Relaxed structures from a DFT study of these cases:
- Fe on In's site with added H near the interface of amorphous Al2O3 on bixbyite In2O3(001)
- Fe on In's site near the interface of amorphous Al2O3 on bixbyite In2O3(001)

They can include metastable forms and reference structures, such as a clean host or a free molecule. Learned potentials proposed many of the starting structures, and made any amorphous part.

A periodic cell (Al44FeHIn47O138), relaxed in r2SCAN:
231
Lattice="10.1571 0 0 0 10.1571 0 0 0 26.5713" pbc="T T T"
O 6.482 4.028 0.12
O 1.954 4.515 0.256
O 3.874 9.475 0.344
In 2.671 7.771 0.943
In 7.871 2.696 1.114
In 0.081 4.962 1.076
In 7.597 7.758 1.134
In 0.207 9.834 1.058
In 5.284 0.577 1.246
In 2.701 2.791 1.229
In 5.343 5.436 1.253
O 9.312 1.246 2.092
O 1.194 6.441 2.134
O 6.306 9.101 2.128
O 4.194 4.039 2.226
O 4.002 6.797 2.328
O 1.715 9.175 2.406
O 3.656 1.345 2.544
O 8.734 4.139 2.478
O 6.788 6.344 2.518
O 9.069 8.664 2.459
O 6.498 1.747 2.622
O 1.365 3.639 2.675
In 7.825 0.13 3.321
In 2.65 5.252 3.313
In 0.477 7.771 3.645
In 9.972 2.682 3.683
In 5.512 7.769 3.665
In 4.912 2.687 3.764
In 2.654 0.165 3.99
In 7.787 5.235 4.058
O 1.344 1.717 4.841
O 6.437 3.691 4.827
O 9.101 6.823 4.796
O 3.997 8.737 4.751
O 6.785 9.204 4.848
O 8.738 1.28 4.872
O 3.651 4.149 4.908
O 1.724 6.367 4.877
O 6.314 6.452 5.234
O 1.241 9.123 5.208
O 4.091 1.348 5.278
O 9.206 4.043 5.26
In 0.15 0.511 6.234
In 2.683 2.718 6.234
In 7.772 2.709 6.231
In 5.212 4.916 6.244
In 0.154 5.6 6.221
In 2.666 7.789 6.214
In 7.753 7.798 6.206
In 5.225 9.98 6.204
O 6.333 1.375 7.183
O 1.266 4.065 7.215
O 4.088 6.454 7.194
O 9.18 9.137 7.184
O 8.727 6.381 7.545
O 3.634 9.225 7.536
O 1.707 1.303 7.599
O 6.795 4.142 7.556
O 1.332 6.832 7.649
O 6.407 8.769 7.619
O 9.107 1.753 7.659
O 4.016 3.678 7.687
In 7.751 0.179 8.412
In 2.661 5.253 8.447
In 4.859 7.814 8.743
In 0.486 2.734 8.777
In 5.581 2.72 8.777
In 9.938 7.78 8.769
In 2.674 0.177 9.107
In 7.764 5.273 9.088
O 6.412 6.848 9.823
O 4.015 1.751 9.92
O 9.162 3.769 9.89
O 3.639 6.386 9.946
O 1.313 8.78 9.874
O 8.717 9.215 9.942
O 6.817 1.318 9.952
O 1.63 4.206 10.045
O 6.371 4.079 10.307
O 4.071 9.16 10.316
O 1.247 1.388 10.381
O 9.191 6.42 10.356
Fe 0.054 4.949 11.032
In 5.199 0.546 11.312
In 2.674 2.712 11.312
In 7.826 2.781 11.296
In 5.246 5.621 11.254
In 2.635 7.779 11.258
In 7.734 7.784 11.286
In 0.113 9.997 11.312
O 4.1 4.056 12.144
O 6.278 9.143 12.224
O 1.199 6.284 12.261
O 9.164 1.378 12.393
O 6.426 1.846 12.625
H 0.777 4.193 12.632
O 8.909 4.219 12.553
O 6.781 6.362 12.59
O 1.669 9.133 12.649
O 4.033 6.917 12.653
O 9.092 8.772 12.65
O 3.595 1.315 12.829
O 1.427 3.537 12.991
In 7.65 0.124 13.426
In 2.792 5.342 13.376
In 0.394 7.651 13.741
In 4.91 2.73 13.847
In 5.525 7.742 13.923
In 9.892 2.63 14.005
In 7.896 5.292 14.087
In 2.555 0.021 14.26
O 3.861 4.282 14.799
O 8.919 6.955 14.856
O 6.984 8.947 14.885
O 4.15 9.015 14.995
O 1.05 1.344 15.087
O 6.715 3.546 15.065
O 8.659 1.109 15.212
O 5.782 1.212 15.184
O 6.135 6.141 15.234
O 2.118 6.264 15.223
O 9.314 4.133 15.341
O 1.097 8.839 15.424
Al 7.218 1.977 15.791
Al 7.995 8.033 15.939
Al 4.764 0.111 16.086
Al 10.152 0.111 16.101
Al 6.026 4.728 16.226
O 3.337 1.144 16.26
Al 3.051 4.904 16.273
O 1.597 3.837 16.391
Al 1.655 7.299 16.634
Al 1.908 2.058 16.728
Al 0.051 4.748 16.714
O 9.131 9.024 16.923
O 4.633 4.069 17.107
O 0.11 6.478 17.189
O 7.453 4.852 17.382
O 7.056 7.579 17.354
O 0.624 1.045 17.533
O 7.283 2.038 17.553
O 2.846 6.105 17.614
O 5.569 9.873 17.578
O 1.455 8.485 18.01
O 9.759 3.908 18.306
Al 7.989 3.452 18.403
Al 7.58 6.293 18.395
Al 9.862 8.101 18.362
O 2.444 2.76 18.459
Al 4.168 3.181 18.549
Al 5.849 8.272 18.57
Al 6.502 0.789 18.715
O 4.135 7.975 18.966
Al 0.748 0.679 19.274
Al 2.592 8.696 19.339
O 5.004 1.793 19.373
Al 1.089 3.566 19.35
Al 3.355 6.204 19.376
O 6.201 6.573 19.396
O 8.895 6.921 19.445
O 4.279 4.548 19.646
O 6.809 9.382 19.598
O 9.734 9.506 19.61
O 6.928 3.89 19.716
O 2.452 0.247 19.758
O 7.712 1.424 20.033
O 0.298 2.169 20.166
O 1.872 4.856 20.252
O 2.098 7.303 20.284
Al 5.937 5.297 20.592
Al 8.229 9.813 20.657
Al 3.93 0.998 20.767
Al 6.488 2.549 20.91
O 4.284 6.25 21.207
Al 8.562 6.764 21.25
Al 3.685 4.23 21.412
O 3.097 2.464 21.504
Al 9.262 2.252 21.559
Al 1.658 6.152 21.63
O 5.535 1.209 21.729
O 7.304 5.659 21.732
O 5.443 3.929 21.781
O 7.895 8.353 21.795
O 3.738 9.486 21.769
O 9.168 0.521 22.013
O 10.049 6.103 21.997
O 7.757 2.933 22.101
Al 3.989 7.708 22.188
O 0.148 3.377 22.497
O 2.496 4.666 22.691
Al 1.828 2.848 22.811
O 1.492 0.964 22.939
O 2.396 7.344 22.852
Al 6.936 4.226 23.079
Al 2.936 10.145 23.198
Al 6.944 8.284 23.34
Al 0.005 0.071 23.397
Al 9.955 4.943 23.398
Al 5.733 1.179 23.474
O 5.219 7.73 23.483
O 0.11 8.566 23.949
O 6.903 10.014 23.977
O 4.11 0.917 24.118
O 6.166 2.723 24.161
O 8.431 4.66 24.166
O 6.123 5.383 24.165
O 7.95 7.366 24.434
Al 1.756 7.7 24.532
O 1.659 3.145 24.593
O 0.853 5.869 24.556
O 2.497 9.347 24.654
O 9.493 1.054 24.776
Al 4.831 6.355 24.883
Al 2.328 4.866 25.14
O 4.109 4.582 25.3
Al 7.489 5.785 25.261
Al 7.926 0.352 25.371
O 3.135 6.808 25.439
Al 9.449 7.766 25.39
Al 0.469 2.251 25.569
Al 5.272 3.271 25.571
Al 3.231 0.473 25.745
O 6.02 6.734 26.283
O 0.878 8.071 26.32
O 8.611 9.146 26.3
O 4.223 2.009 26.429
O 1.595 1.17 26.522
O 6.947 1.173 26.517
O 8.791 6.336 26.541
O 9.591 3.225 26.555

A periodic cell (Al44FeHIn47O138, net moment 4 μB), relaxed in r2SCAN:
231
Lattice="10.1571 0 0 0 10.1571 0 0 0 26.5713" pbc="T T T"
O 6.488 4.036 0.107
O 1.958 4.516 0.257
O 3.878 9.477 0.333
In 2.674 7.774 0.94
In 7.873 2.698 1.106
In 0.083 4.962 1.076
In 7.6 7.758 1.131
In 0.209 9.836 1.054
In 5.288 0.577 1.239
In 2.703 2.79 1.228
In 5.347 5.437 1.249
O 9.311 1.246 2.081
O 1.196 6.443 2.127
O 6.307 9.101 2.122
O 4.199 4.037 2.219
O 4.004 6.796 2.321
O 1.717 9.174 2.397
O 3.658 1.341 2.534
O 8.734 4.138 2.47
O 6.791 6.343 2.513
O 9.072 8.664 2.454
O 6.501 1.747 2.612
O 1.364 3.639 2.67
In 7.823 0.126 3.316
In 2.653 5.25 3.307
In 0.476 7.766 3.64
In 9.971 2.678 3.676
In 5.514 7.765 3.661
In 4.913 2.682 3.757
In 2.656 0.159 3.982
In 7.786 5.228 4.052
O 3.996 8.729 4.747
O 1.341 1.706 4.825
O 6.437 3.684 4.822
O 9.101 6.814 4.791
O 6.786 9.196 4.845
O 8.736 1.272 4.862
O 3.651 4.144 4.898
O 1.724 6.361 4.871
O 6.314 6.442 5.227
O 1.242 9.115 5.198
O 4.09 1.34 5.268
O 9.201 4.035 5.252
In 0.147 0.496 6.22
In 2.676 2.709 6.218
In 7.768 2.7 6.225
In 5.213 4.907 6.235
In 0.152 5.592 6.213
In 2.664 7.784 6.208
In 7.752 7.782 6.201
In 5.22 9.969 6.198
O 6.324 1.366 7.175
O 1.258 4.053 7.198
O 4.092 6.447 7.189
O 9.182 9.116 7.18
O 8.727 6.364 7.548
O 3.635 9.212 7.537
O 1.706 1.29 7.58
O 9.101 1.73 7.639
O 6.788 4.127 7.561
O 1.33 6.825 7.642
O 6.404 8.749 7.616
O 4.012 3.67 7.669
In 7.746 0.159 8.382
In 2.669 5.251 8.422
In 4.857 7.799 8.745
In 0.483 2.716 8.754
In 5.554 2.708 8.768
In 9.94 7.769 8.774
In 2.666 0.167 9.097
In 7.779 5.246 9.087
O 6.409 6.829 9.843
O 6.774 1.265 9.927
O 3.995 1.743 9.93
O 9.139 3.691 9.881
O 1.311 8.767 9.885
O 8.715 9.229 9.942
O 1.688 4.162 9.986
O 3.628 6.383 9.95
O 6.374 4.064 10.316
O 4.069 9.149 10.318
O 1.228 1.368 10.351
O 9.197 6.408 10.36
Fe 0.247 4.934 11.133
In 7.808 2.672 11.206
In 5.168 0.535 11.319
In 2.633 2.692 11.337
In 5.218 5.609 11.264
In 2.649 7.8 11.282
In 7.721 7.814 11.268
In 0.111 10.012 11.304
H 8.05 5.072 11.995
O 4.101 4.034 12.149
O 6.266 9.141 12.239
O 1.196 6.409 12.291
O 9.178 1.46 12.41
O 8.604 4.409 12.456
O 6.428 1.839 12.611
O 6.807 6.356 12.605
O 1.264 3.68 12.702
O 4.011 6.869 12.679
O 9.074 8.819 12.653
O 1.664 9.186 12.656
O 3.603 1.306 12.844
In 2.675 5.262 13.348
In 7.642 0.155 13.441
In 4.91 2.747 13.829
In 0.384 7.717 13.762
In 10.08 2.684 13.946
In 5.494 7.748 13.919
In 2.571 0.029 14.272
In 7.835 5.354 14.264
O 3.791 4.244 14.784
O 8.903 7.021 14.887
O 6.956 8.967 14.892
O 4.154 9.026 15.008
O 1.091 1.369 15.097
O 6.714 3.575 15.094
O 8.693 1.131 15.209
O 5.804 1.233 15.173
O 9.364 4.176 15.247
O 2.09 6.262 15.226
O 6.049 6.142 15.271
O 1.092 8.871 15.438
Al 7.246 1.994 15.78
Al 7.992 8.111 15.965
Al 4.79 0.127 16.082
Al 10.149 0.151 16.103
O 3.364 1.155 16.284
Al 5.993 4.727 16.271
Al 3.03 4.916 16.256
O 1.583 3.835 16.389
Al 1.647 7.298 16.642
Al 1.932 2.066 16.743
Al 0.052 4.761 16.689
O 9.132 9.072 16.945
O 4.601 4.067 17.108
O 0.093 6.486 17.185
O 7.462 4.863 17.37
O 7.067 7.592 17.355
O 0.636 1.061 17.536
O 7.287 2.05 17.544
O 2.834 6.107 17.611
O 5.591 9.878 17.571
O 1.454 8.486 18.016
O 9.753 3.913 18.277
Al 7.99 3.454 18.404
Al 7.599 6.305 18.392
Al 9.863 8.127 18.373
O 2.438 2.769 18.463
Al 4.159 3.181 18.556
Al 5.852 8.277 18.572
Al 6.508 0.796 18.711
O 4.136 7.979 18.956
Al 0.755 0.697 19.278
Al 1.079 3.586 19.336
Al 2.599 8.707 19.338
O 5.005 1.796 19.367
Al 3.332 6.199 19.375
O 6.209 6.576 19.382
O 8.903 6.939 19.448
O 4.274 4.551 19.647
O 6.811 9.39 19.601
O 9.74 9.525 19.617
O 6.925 3.902 19.706
O 2.457 0.259 19.755
O 7.713 1.436 20.021
O 0.294 2.192 20.16
O 1.857 4.888 20.22
O 2.106 7.322 20.292
Al 5.941 5.312 20.588
Al 8.23 9.826 20.66
Al 3.938 1.003 20.767
Al 6.495 2.559 20.906
O 4.293 6.256 21.204
Al 8.568 6.777 21.255
Al 3.703 4.235 21.416
O 3.107 2.473 21.5
Al 9.272 2.266 21.564
Al 1.659 6.161 21.629
O 5.545 1.218 21.724
O 7.309 5.67 21.724
O 5.455 3.937 21.777
O 7.899 8.365 21.795
O 3.744 9.493 21.763
O 9.17 0.536 22.01
O 10.052 6.111 21.998
O 7.765 2.947 22.091
Al 3.991 7.714 22.184
O 0.154 3.387 22.498
O 2.494 4.675 22.665
Al 1.835 2.856 22.806
O 1.496 0.972 22.928
O 2.401 7.349 22.852
Al 6.942 4.234 23.077
Al 2.938 10.151 23.192
Al 6.946 8.291 23.34
Al 0.009 0.077 23.393
Al 9.959 4.951 23.4
Al 5.737 1.185 23.471
O 5.221 7.739 23.479
O 0.111 8.571 23.941
O 6.907 10.021 23.972
O 4.113 0.923 24.11
O 6.17 2.731 24.152
O 8.433 4.666 24.162
O 6.126 5.392 24.155
O 7.952 7.369 24.429
Al 1.758 7.707 24.532
O 1.668 3.154 24.586
O 0.86 5.872 24.552
O 2.498 9.354 24.647
O 9.499 1.061 24.77
Al 4.834 6.36 24.879
Al 2.332 4.875 25.148
O 4.112 4.586 25.287
Al 7.489 5.788 25.26
Al 7.932 0.358 25.367
O 3.138 6.811 25.437
Al 9.45 7.772 25.386
Al 0.476 2.258 25.564
Al 5.275 3.275 25.565
Al 3.234 0.479 25.74
O 6.022 6.737 26.277
O 0.881 8.074 26.311
O 8.614 9.151 26.295
O 4.226 2.014 26.421
O 1.599 1.176 26.515
O 6.946 1.18 26.505
O 9.594 3.231 26.545
O 8.794 6.341 26.535

A periodic cell (Al44FeHIn47O138, net moment 4 μB), relaxed in r2SCAN:
231
Lattice="10.1571 0 0 0 10.1571 0 0 0 26.5713" pbc="T T T"
O 6.485 4.029 0.113
O 1.958 4.515 0.253
O 3.878 9.473 0.336
In 2.674 7.769 0.937
In 7.873 2.693 1.106
In 0.083 4.96 1.069
In 7.601 7.755 1.13
In 0.209 9.832 1.054
In 5.288 0.573 1.239
In 2.704 2.789 1.224
In 5.345 5.434 1.246
O 9.312 1.241 2.084
O 1.197 6.439 2.127
O 6.308 9.097 2.124
O 4.199 4.033 2.217
O 4.005 6.793 2.321
O 1.718 9.17 2.398
O 3.659 1.339 2.534
O 8.737 4.134 2.468
O 6.793 6.338 2.511
O 9.073 8.659 2.457
O 6.503 1.74 2.616
O 1.366 3.636 2.667
In 7.826 0.121 3.318
In 2.655 5.245 3.305
In 0.481 7.763 3.642
In 9.974 2.674 3.673
In 5.519 7.759 3.658
In 4.914 2.677 3.756
In 2.661 0.154 3.981
In 7.792 5.223 4.049
O 4.002 8.722 4.744
O 1.346 1.704 4.819
O 6.444 3.675 4.818
O 9.107 6.808 4.792
O 6.791 9.186 4.846
O 8.743 1.269 4.866
O 3.656 4.139 4.894
O 1.731 6.358 4.868
O 9.207 4.03 5.248
O 6.321 6.434 5.222
O 1.249 9.113 5.2
O 4.094 1.331 5.266
In 0.157 0.502 6.221
In 2.679 2.704 6.215
In 7.777 2.695 6.229
In 5.229 4.893 6.231
In 0.16 5.584 6.214
In 2.675 7.778 6.207
In 7.755 7.769 6.201
In 5.226 9.961 6.199
O 6.336 1.355 7.168
O 1.264 4.046 7.195
O 4.109 6.439 7.181
O 9.183 9.121 7.16
O 3.647 9.201 7.536
O 1.713 1.283 7.575
O 4.033 3.655 7.647
O 6.807 4.12 7.559
O 8.734 6.356 7.55
O 1.343 6.818 7.633
O 6.412 8.736 7.614
O 9.109 1.737 7.657
In 7.752 0.15 8.385
In 2.701 5.239 8.409
In 9.954 7.794 8.743
In 0.495 2.709 8.78
In 5.556 2.694 8.768
In 4.874 7.782 8.751
In 2.678 0.163 9.097
In 7.791 5.231 9.104
O 6.429 6.806 9.847
O 6.775 1.25 9.916
O 4.003 1.728 9.931
O 9.189 3.743 9.947
O 1.771 4.099 9.945
O 3.654 6.369 9.95
O 1.334 8.753 9.875
O 8.718 9.21 9.93
O 1.238 1.341 10.345
O 6.383 4.038 10.298
O 9.215 6.452 10.325
O 4.091 9.141 10.308
Fe 0.402 5.183 10.908
In 7.804 2.639 11.202
In 5.172 0.526 11.33
In 5.254 5.581 11.286
In 2.689 7.806 11.284
In 7.725 7.786 11.285
In 0.121 9.975 11.303
In 2.63 2.667 11.359
O 4.126 4.012 12.153
H 9.163 4.51 12.224
O 6.27 9.121 12.23
O 1.211 6.412 12.255
O 9.18 1.36 12.367
O 6.419 1.803 12.611
O 6.805 6.357 12.628
O 9.091 8.757 12.646
O 1.298 3.655 12.723
O 4.011 6.845 12.681
O 1.68 9.162 12.66
O 3.606 1.289 12.846
O 8.514 4 12.758
In 2.672 5.231 13.339
In 7.66 0.127 13.426
In 4.915 2.738 13.836
In 0.402 7.697 13.779
In 10.017 2.708 13.925
In 5.488 7.742 13.924
In 2.554 0.043 14.28
In 7.807 5.351 14.252
O 3.788 4.248 14.789
O 8.903 7.005 14.887
O 6.958 8.961 14.885
O 4.143 9.025 15.007
O 1.064 1.39 15.087
O 6.686 3.573 15.105
O 8.674 1.131 15.196
O 5.788 1.232 15.187
O 2.059 6.276 15.204
O 9.337 4.182 15.314
O 6.037 6.146 15.285
O 1.085 8.885 15.438
Al 7.235 1.996 15.78
Al 7.992 8.104 15.96
Al 4.772 0.126 16.085
Al 10.132 0.168 16.094
O 3.339 1.15 16.278
Al 5.981 4.728 16.28
Al 3.024 4.923 16.253
O 1.582 3.854 16.412
Al 1.646 7.316 16.636
Al 1.912 2.077 16.732
Al 0.046 4.776 16.713
O 9.127 9.076 16.938
O 4.585 4.071 17.113
O 0.096 6.506 17.201
O 7.441 4.868 17.385
O 7.064 7.6 17.358
O 0.619 1.073 17.533
O 7.288 2.05 17.547
O 2.839 6.129 17.596
O 5.575 9.883 17.576
O 1.454 8.503 18.013
O 9.746 3.932 18.305
Al 7.985 3.462 18.404
Al 7.59 6.313 18.395
Al 9.861 8.128 18.365
O 2.429 2.763 18.47
Al 4.147 3.183 18.558
Al 5.847 8.284 18.572
Al 6.505 0.8 18.71
O 4.133 7.983 18.964
Al 0.751 0.698 19.271
Al 1.075 3.583 19.345
Al 2.594 8.711 19.338
O 5.001 1.801 19.372
Al 3.34 6.21 19.367
O 6.202 6.582 19.389
O 8.895 6.944 19.45
O 4.27 4.558 19.645
O 6.807 9.394 19.6
O 9.737 9.526 19.614
O 6.919 3.9 19.712
O 2.453 0.261 19.76
O 7.71 1.437 20.029
O 0.291 2.187 20.164
O 1.86 4.879 20.235
O 2.099 7.319 20.284
Al 5.936 5.31 20.588
Al 8.228 9.826 20.657
Al 3.931 1.006 20.767
Al 6.486 2.559 20.907
O 4.286 6.256 21.207
Al 8.562 6.777 21.252
Al 3.691 4.242 21.414
O 3.1 2.475 21.502
Al 9.261 2.263 21.559
Al 1.655 6.164 21.625
O 5.536 1.218 21.727
O 7.303 5.67 21.728
O 5.445 3.939 21.78
O 7.895 8.365 21.796
O 3.74 9.492 21.765
O 9.164 0.533 22.013
O 10.048 6.113 21.997
O 7.756 2.945 22.095
Al 3.989 7.715 22.184
O 0.147 3.384 22.498
O 2.49 4.676 22.68
Al 1.828 2.855 22.805
O 2.396 7.351 22.85
O 1.492 0.97 22.933
Al 6.936 4.234 23.075
Al 2.935 10.15 23.194
Al 6.943 8.29 23.338
Al 0.005 0.075 23.391
Al 9.956 4.95 23.396
Al 5.734 1.184 23.471
O 5.218 7.737 23.482
O 0.11 8.57 23.944
O 6.903 10.019 23.974
O 4.111 0.92 24.114
O 6.167 2.729 24.156
O 8.431 4.666 24.162
O 6.123 5.389 24.16
O 7.949 7.37 24.431
Al 1.756 7.705 24.529
O 1.664 3.148 24.588
O 0.854 5.873 24.554
O 2.496 9.352 24.65
O 9.496 1.056 24.773
Al 4.832 6.361 24.879
Al 2.329 4.87 25.138
O 4.111 4.586 25.295
Al 7.489 5.789 25.257
Al 7.929 0.353 25.367
O 3.136 6.812 25.436
Al 9.45 7.769 25.385
Al 0.474 2.253 25.563
Al 5.273 3.273 25.566
Al 3.233 0.474 25.741
O 6.022 6.736 26.279
O 0.879 8.073 26.315
O 8.613 9.147 26.298
O 4.226 2.01 26.423
O 1.598 1.172 26.518
O 6.947 1.173 26.51
O 9.593 3.225 26.548
O 8.793 6.338 26.536

A periodic cell (Al44FeHIn47O138, charge +1, net moment 3 μB), relaxed in r2SCAN:
231
Lattice="10.1571 0 0 0 10.1571 0 0 0 26.5713" pbc="T T T"
O 6.489 4.032 0.116
O 1.966 4.524 0.27
O 3.882 9.481 0.34
In 2.682 7.777 0.935
In 7.88 2.7 1.107
In 0.085 4.97 1.07
In 7.603 7.762 1.129
In 0.216 9.837 1.052
In 5.296 0.58 1.238
In 2.71 2.789 1.226
In 5.351 5.438 1.247
O 9.321 1.247 2.096
O 1.199 6.442 2.136
O 6.314 9.104 2.131
O 4.206 4.04 2.225
O 4.01 6.8 2.326
O 1.722 9.176 2.406
O 3.669 1.344 2.542
O 8.746 4.138 2.48
O 6.798 6.344 2.52
O 9.076 8.663 2.464
O 6.512 1.747 2.623
O 1.379 3.635 2.679
In 7.834 0.129 3.317
In 2.661 5.251 3.3
In 0.487 7.771 3.64
In 9.982 2.679 3.674
In 5.525 7.765 3.656
In 4.924 2.685 3.754
In 2.667 0.161 3.979
In 7.799 5.23 4.052
O 1.353 1.71 4.835
O 6.449 3.683 4.834
O 9.118 6.815 4.812
O 4.014 8.732 4.751
O 8.751 1.272 4.883
O 3.663 4.149 4.906
O 1.74 6.361 4.876
O 6.802 9.197 4.854
O 6.333 6.445 5.238
O 1.256 9.118 5.21
O 4.105 1.342 5.276
O 9.214 4.037 5.265
In 0.165 0.508 6.225
In 2.694 2.712 6.213
In 7.785 2.697 6.226
In 5.23 4.904 6.23
In 0.174 5.591 6.21
In 2.684 7.784 6.2
In 7.768 7.787 6.2
In 5.237 9.97 6.193
O 6.347 1.359 7.185
O 1.275 4.054 7.212
O 4.113 6.445 7.191
O 9.197 9.133 7.186
O 3.655 9.208 7.538
O 1.72 1.298 7.589
O 6.815 4.121 7.574
O 8.751 6.375 7.584
O 1.352 6.823 7.645
O 6.426 8.747 7.623
O 9.111 1.76 7.691
O 4.034 3.668 7.674
In 7.764 0.154 8.393
In 2.694 5.249 8.417
In 4.885 7.795 8.738
In 0.515 2.727 8.771
In 5.57 2.695 8.765
In 9.966 7.778 8.755
In 2.683 0.163 9.087
In 7.786 5.242 9.089
O 6.803 1.262 9.938
O 4.007 1.737 9.927
O 3.664 6.379 9.941
O 6.446 6.817 9.851
O 1.324 8.764 9.878
O 8.722 9.169 9.945
O 9.241 3.766 10.002
O 1.704 4.186 10.003
O 6.407 4.053 10.316
O 4.085 9.143 10.31
O 1.23 1.351 10.354
O 9.248 6.338 10.406
Fe 0.208 4.978 11.122
In 7.81 2.659 11.236
In 5.166 0.532 11.326
In 2.625 2.681 11.328
In 5.221 5.587 11.266
In 2.67 7.791 11.255
In 7.709 7.808 11.3
In 0.118 9.982 11.314
H 7.997 5.035 12.033
O 4.093 4.014 12.136
O 1.154 6.335 12.169
O 6.255 9.13 12.242
O 9.171 1.426 12.402
O 8.551 4.375 12.497
O 6.41 1.825 12.617
O 1.175 3.697 12.613
O 6.787 6.341 12.605
O 3.98 6.841 12.674
O 9.08 8.788 12.657
O 1.665 9.107 12.657
O 3.57 1.292 12.834
In 2.643 5.232 13.31
In 7.63 0.135 13.454
In 4.884 2.721 13.846
In 0.388 7.659 13.769
In 10.053 2.681 13.939
In 5.464 7.728 13.932
In 2.544 0.008 14.275
In 7.798 5.333 14.29
O 3.707 4.201 14.754
O 8.881 7 14.87
O 6.941 8.935 14.885
O 4.132 9.007 15.001
O 1.065 1.364 15.073
O 6.669 3.559 15.1
O 8.666 1.122 15.198
O 5.787 1.205 15.163
O 9.328 4.152 15.248
O 2.007 6.269 15.156
O 5.997 6.109 15.264
O 1.064 8.869 15.423
Al 7.22 1.98 15.781
Al 7.986 8.095 15.965
Al 4.766 0.108 16.081
Al 10.128 0.144 16.097
Al 2.992 4.891 16.234
O 3.336 1.139 16.253
Al 5.975 4.715 16.298
O 1.545 3.825 16.372
Al 1.611 7.287 16.626
Al 1.911 2.058 16.735
Al 0.013 4.743 16.692
O 9.115 9.065 16.939
O 4.559 4.051 17.085
O 0.06 6.471 17.168
O 7.055 7.568 17.344
O 7.449 4.847 17.371
O 0.62 1.053 17.524
O 7.26 2.04 17.538
O 2.804 6.103 17.56
O 5.572 9.863 17.565
O 1.434 8.472 18.002
O 9.731 3.898 18.277
O 2.417 2.764 18.445
Al 7.973 3.43 18.416
Al 7.596 6.293 18.396
Al 9.845 8.131 18.379
Al 4.137 3.175 18.554
Al 5.84 8.261 18.569
Al 6.484 0.786 18.71
O 4.117 7.952 18.925
Al 0.745 0.695 19.274
Al 1.063 3.582 19.332
Al 2.59 8.7 19.32
O 4.982 1.786 19.354
Al 3.297 6.186 19.351
O 6.206 6.574 19.381
O 8.897 6.937 19.447
O 4.256 4.553 19.632
O 6.797 9.382 19.595
O 9.726 9.528 19.61
O 2.448 0.251 19.741
O 6.906 3.904 19.703
O 7.696 1.439 20.005
O 0.286 2.188 20.159
O 1.839 4.899 20.189
O 2.094 7.322 20.28
Al 5.931 5.319 20.593
Al 8.217 9.829 20.657
Al 3.929 1 20.765
Al 6.49 2.563 20.908
O 4.287 6.252 21.201
Al 8.564 6.779 21.258
Al 3.703 4.237 21.412
O 3.1 2.475 21.489
Al 9.275 2.268 21.573
Al 1.655 6.164 21.621
O 5.54 1.22 21.719
O 7.304 5.671 21.726
O 5.449 3.938 21.775
O 7.893 8.367 21.794
O 3.741 9.493 21.759
O 9.164 0.537 22.007
O 10.05 6.114 21.999
O 7.764 2.95 22.085
Al 3.991 7.711 22.181
O 0.155 3.388 22.502
O 2.482 4.677 22.645
Al 1.836 2.859 22.805
O 2.399 7.35 22.847
O 1.494 0.973 22.93
Al 6.945 4.237 23.077
Al 2.937 10.15 23.192
Al 6.944 8.294 23.341
Al 0.006 0.078 23.39
Al 9.965 4.954 23.402
Al 5.735 1.187 23.467
O 5.22 7.737 23.479
O 0.115 8.575 23.945
O 6.905 10.023 23.974
O 4.111 0.927 24.108
O 6.173 2.732 24.152
O 8.438 4.669 24.163
O 6.129 5.391 24.162
O 7.954 7.376 24.433
Al 1.761 7.707 24.527
O 1.671 3.161 24.589
O 0.864 5.876 24.558
O 2.503 9.353 24.65
O 9.499 1.063 24.77
Al 4.837 6.365 24.879
Al 2.334 4.88 25.159
O 4.114 4.59 25.291
Al 7.496 5.793 25.257
Al 7.932 0.36 25.366
O 3.14 6.815 25.441
Al 9.455 7.777 25.387
Al 0.479 2.259 25.562
Al 5.279 3.278 25.563
Al 3.239 0.479 25.739
O 6.027 6.74 26.282
O 0.883 8.08 26.321
O 8.618 9.155 26.301
O 4.232 2.015 26.424
O 1.602 1.178 26.519
O 6.955 1.179 26.516
O 8.798 6.343 26.539
O 9.602 3.23 26.555
